Relaxed structures: R-3m KPrO2(10-14) on I-4 Cu2ZnSnS4(001)

2 cells of KPrO2(10-14) on 2 of Cu2ZnSnS4(001), with [20-2-1] along [110]; the film is strained by +4.6% and +1.7% in the plane and −2.0% along its normal. The learned potential PET-MAD placed the film on the substrate, for up to three pairs of terminations. DFT then relaxed up to 6 Å on each side of the interface, with the rest of the substrate held and the rest of the film rigid, and the same atoms of each slab alone.

The interface (20 Cu, 14 K, 28 O, 14 Pr, 40 S, 10 Sn and 10 Zn atoms), relaxed in r2SCAN+rVV10:
136
Lattice="5.3958 5.3958 0 -5.3958 5.3958 0 0 0 57.6" pbc="T T F"
Sn -2.011 4.812 6.87
Cu -0.123 2.827 7.789
S 1.45 4.235 7.988
S 3.944 6.588 7.989
S -4.053 4.078 8.09
S -1.204 6.821 8.072
Zn 2.673 2.724 9.161
Zn 2.616 7.963 9.245
Cu 0.039 0.102 9.261
Cu -0.026 5.345 9.322
S 4.023 4.155 10.606
S -1.45 4.073 10.676
S 1.371 6.588 10.695
S -3.949 6.685 10.66
Sn 0.007 2.693 12.002
Cu -2.689 5.389 12.044
Cu 2.738 5.356 12.038
Sn -0.009 8.102 11.986
S -3.968 4.091 13.436
S 1.427 4.091 13.436
S -1.427 6.701 13.436
S 3.968 6.701 13.436
Zn 0 0 14.736
Cu -2.698 2.698 14.736
Cu 2.698 2.698 14.736
Zn 0 5.396 14.736
S 1.305 1.427 16.036
S -1.305 3.968 16.036
S 1.305 6.823 16.036
S -1.305 9.364 16.036
Cu 0 2.698 17.428
Sn -2.698 5.396 17.428
Sn 2.698 5.396 17.428
Cu 0 8.094 17.428
S -1.27 1.393 18.821
S 1.27 4.003 18.821
S -1.27 6.789 18.821
S 1.27 9.399 18.821
Cu 0 0 20.121
Zn -2.698 2.698 20.121
Zn 2.698 2.698 20.121
Cu 0 5.396 20.121
S -1.393 4.125 21.421
S 4.003 4.125 21.421
S -4.003 6.666 21.421
S 1.393 6.666 21.421
Sn 0 2.698 22.813
Cu -2.698 5.396 22.813
Cu 2.698 5.396 22.813
Sn 0 8.094 22.813
S -3.968 4.091 24.205
S 1.427 4.091 24.205
S -1.427 6.701 24.205
S 3.968 6.701 24.205
Zn 0 0 25.505
Cu -2.698 2.698 25.505
Cu 2.698 2.698 25.505
Zn 0 5.396 25.505
S 1.305 1.427 26.805
S -1.305 3.968 26.805
S 1.305 6.823 26.805
S -1.305 9.364 26.805
Cu 0.008 8.102 28.14
Sn -2.713 5.379 28.153
Sn 2.682 5.383 28.222
Cu -0.016 2.684 28.285
S -1.234 6.732 29.461
S 1.234 9.434 29.509
S -1.342 1.359 29.709
S 1.305 3.995 29.696
Cu 0.002 5.49 30.939
Zn -2.546 7.98 30.866
Zn 2.521 8.089 30.894
Cu -0.116 10.632 30.94
S 1.277 1.315 32.135
S -1.482 4.056 32.199
S 0.724 7.292 32.22
S -0.782 8.863 32.216
Sn 0.843 3.618 33.156
Cu -2.543 5.676 33.283
O 0.195 2.981 35.042
Pr -2.319 3.198 35.145
Pr 0.413 0.474 35.153
O -2.497 5.679 35.217
K 0.37 6.149 35.16
K -2.027 8.559 35.162
O 3.429 6.213 35.41
O 0.715 8.902 35.453
O 0.321 0.428 37.509
O -2.362 3.105 37.514
K 0.551 3.34 37.693
Pr 3.237 6.025 37.736
K -2.161 6.018 37.763
Pr 0.569 8.75 37.786
O 3.505 3.576 37.929
O 0.787 6.293 37.928
O 3.095 5.897 40.167
O 0.397 8.595 40.167
K 0.643 0.718 40.336
K -2.055 3.416 40.336
Pr 3.337 3.423 40.336
Pr 0.639 6.121 40.336
O 0.88 3.642 40.503
O -1.818 6.34 40.503
O 3.168 3.272 42.728
O 0.47 5.97 42.728
Pr 0.712 3.496 42.897
Pr -1.986 6.194 42.897
K 3.414 6.187 42.897
K 0.716 8.885 42.897
O 0.953 1.018 43.064
O -1.745 3.715 43.064
O 0.543 3.345 45.289
O -2.155 6.043 45.289
Pr 0.785 0.871 45.458
Pr -1.913 3.569 45.458
K 3.487 3.563 45.458
K 0.789 6.26 45.458
O 3.724 6.486 45.625
O 1.026 9.184 45.625
O 0.614 0.69 47.879
O -2.084 3.388 47.879
K 0.83 3.598 48.023
K -1.868 6.295 48.023
Pr 3.558 6.331 48.083
Pr 0.86 9.029 48.083
O 3.757 3.836 48.265
O 1.059 6.534 48.265
O 3.366 6.146 50.408
O 0.668 8.844 50.408
Pr 3.539 3.613 50.569
O 1.179 3.96 50.636
Pr 0.841 6.311 50.569
O -1.519 6.658 50.636
K 0.914 0.986 50.717
K -1.784 3.684 50.717

The strained slab of R-3m KPrO2(10-14) alone (14 K, 28 O and 14 Pr atoms), relaxed in r2SCAN+rVV10:
56
Lattice="5.3958 5.3958 0 -5.3958 5.3958 0 0 0 28.8" pbc="T T F"
K 3.087 3.176 6.603
K 0.389 5.874 6.603
O 0.11 2.898 6.711
O -2.588 5.596 6.711
Pr 0.444 0.535 6.812
Pr -2.254 3.233 6.812
O 3.322 6.109 6.897
O 0.624 8.807 6.897
O 0.244 0.334 9.081
O -2.454 3.032 9.081
Pr 3.136 5.924 9.236
Pr 0.438 8.622 9.236
K 0.483 3.269 9.295
K -2.215 5.967 9.295
O 3.398 3.489 9.421
O 0.7 6.187 9.421
O 3.002 5.804 11.672
O 0.304 8.502 11.672
K 0.55 0.626 11.841
K -2.148 3.324 11.841
Pr 3.244 3.33 11.841
Pr 0.546 6.028 11.841
O 0.788 3.55 12.007
O -1.91 6.247 12.007
O 3.076 3.179 14.233
O 0.378 5.877 14.233
Pr 0.619 3.403 14.402
Pr -2.078 6.101 14.402
K 3.321 6.095 14.402
K 0.623 8.793 14.402
O 0.861 0.925 14.568
O -1.837 3.623 14.568
O 0.451 3.252 16.794
O -2.247 5.95 16.794
Pr 0.693 0.778 16.963
Pr -2.005 3.476 16.963
K 3.394 3.47 16.963
K 0.696 6.168 16.963
O 3.632 6.394 17.129
O 0.934 9.091 17.129
O 0.521 0.598 19.383
O -2.177 3.296 19.383
K 0.737 3.505 19.528
K -1.961 6.203 19.528
Pr 3.465 6.239 19.587
Pr 0.767 8.936 19.587
O 3.664 3.743 19.769
O 0.966 6.441 19.769
O 3.273 6.053 21.912
O 0.575 8.751 21.912
Pr 3.446 3.521 22.073
O 1.087 3.868 22.14
Pr 0.748 6.219 22.073
O -1.611 6.566 22.14
K 0.821 0.893 22.221
K -1.877 3.591 22.221

The interface (20 Cu, 14 K, 28 O, 14 Pr, 40 S, 10 Sn and 10 Zn atoms), relaxed in r2SCAN+rVV10:
136
Lattice="5.3958 5.3958 0 -5.3958 5.3958 0 0 0 57.6" pbc="T T F"
Cu 2.668 2.717 7.077
Zn 0.033 10.752 7.249
S -1.291 3.991 7.636
S 1.276 6.786 7.632
S 1.306 1.464 8.032
S -1.312 9.31 8.028
Cu -0.228 2.874 9.249
Sn -2.445 5.202 9.224
Sn 2.458 5.595 9.214
Cu 0.237 7.917 9.246
S -1.304 1.371 10.62
S 1.247 4.002 10.618
S -1.238 6.794 10.624
S 1.303 9.428 10.616
Zn -2.701 2.701 11.926
Zn 2.698 2.699 11.898
Cu 0.001 5.392 11.941
Cu 5.391 5.397 11.909
S -1.393 4.125 13.217
S 4.003 4.125 13.217
S -4.003 6.666 13.217
S 1.393 6.666 13.217
Sn 0 2.698 14.609
Cu -2.698 5.396 14.609
Cu 2.698 5.396 14.609
Sn 0 8.094 14.609
S -3.968 4.091 16.002
S 1.427 4.091 16.002
S -1.427 6.701 16.002
S 3.968 6.701 16.002
Zn 0 0 17.301
Cu -2.698 2.698 17.301
Cu 2.698 2.698 17.301
Zn 0 5.396 17.301
S 1.305 1.427 18.601
S -1.305 3.968 18.601
S 1.305 6.823 18.601
S -1.305 9.364 18.601
Cu 0 2.698 19.994
Sn -2.698 5.396 19.994
Sn 2.698 5.396 19.994
Cu 0 8.094 19.994
S -1.27 1.393 21.386
S 1.27 4.003 21.386
S -1.27 6.789 21.386
S 1.27 9.399 21.386
Cu 0 0 22.686
Zn -2.698 2.698 22.686
Zn 2.698 2.698 22.686
Cu 0 5.396 22.686
S -1.393 4.125 23.986
S 4.003 4.125 23.986
S -4.003 6.666 23.986
S 1.393 6.666 23.986
Sn 0 2.698 25.378
Cu -2.698 5.396 25.378
Cu 2.698 5.396 25.378
Sn 0 8.094 25.378
S -3.968 4.091 26.77
S 1.427 4.091 26.77
S -1.427 6.701 26.77
S 3.968 6.701 26.77
Zn 0.01 0.011 28.082
Cu -2.691 2.704 28.076
Cu 2.696 2.696 28.065
Zn -0.001 5.397 28.069
S 1.291 1.467 29.383
S -1.286 3.957 29.382
S 1.297 6.835 29.366
S -1.275 9.327 29.355
Sn 2.658 5.322 30.699
Sn -2.644 5.459 30.731
Cu 0.01 2.742 30.842
Cu 0.021 8.069 30.823
S -1.291 1.295 32.102
S 1.214 9.56 32.113
S 1.385 3.967 32.232
S -1.352 6.865 32.206
Zn 2.483 7.949 33.018
Cu -0.024 5.391 33.192
K -0.018 2.406 34.841
O 2.217 7.661 34.847
K -3.006 5.411 34.85
Pr 2.602 5.149 35.002
Pr -0.279 8.017 35.031
O -0.002 5.412 35.145
O 4.893 4.911 35.16
O 2.74 2.773 35.264
O 2.32 5.088 37.329
O -0.335 7.744 37.334
Pr -0.14 5.276 37.516
K 2.591 8.017 37.496
Pr 2.563 2.599 37.585
K 5.279 5.312 37.641
O 0.123 2.833 37.719
O -2.586 5.55 37.722
O 2.437 2.45 39.967
O -0.261 5.148 39.967
Pr -0.038 2.692 40.136
Pr -2.736 5.39 40.136
K 2.654 5.394 40.136
K -0.044 8.092 40.136
O 0.182 0.235 40.302
O -2.516 2.933 40.302
O -0.188 2.523 42.528
O -2.886 5.221 42.528
Pr 0.035 0.067 42.697
Pr -2.663 2.765 42.697
K 2.727 2.769 42.697
K 0.029 5.467 42.697
O 2.953 5.704 42.863
O 0.255 8.402 42.863
O 5.281 5.294 45.089
O 2.583 7.992 45.089
K 0.102 2.842 45.258
K -2.596 5.54 45.258
Pr 2.806 5.536 45.258
Pr 0.108 8.234 45.258
O 3.026 3.079 45.424
O 0.328 5.777 45.424
O 2.626 5.364 47.679
O -0.072 8.062 47.679
K 0.137 0.185 47.823
K -2.561 2.883 47.823
Pr 2.871 2.913 47.883
Pr 0.173 5.611 47.883
O 0.376 3.112 48.064
O -2.322 5.81 48.064
O 2.686 2.721 50.208
O -0.012 5.419 50.208
O 0.5 0.534 50.435
Pr 0.153 2.894 50.369
O -2.198 3.232 50.435
Pr -2.545 5.592 50.369
K 2.922 5.665 50.516
K 0.224 8.362 50.516
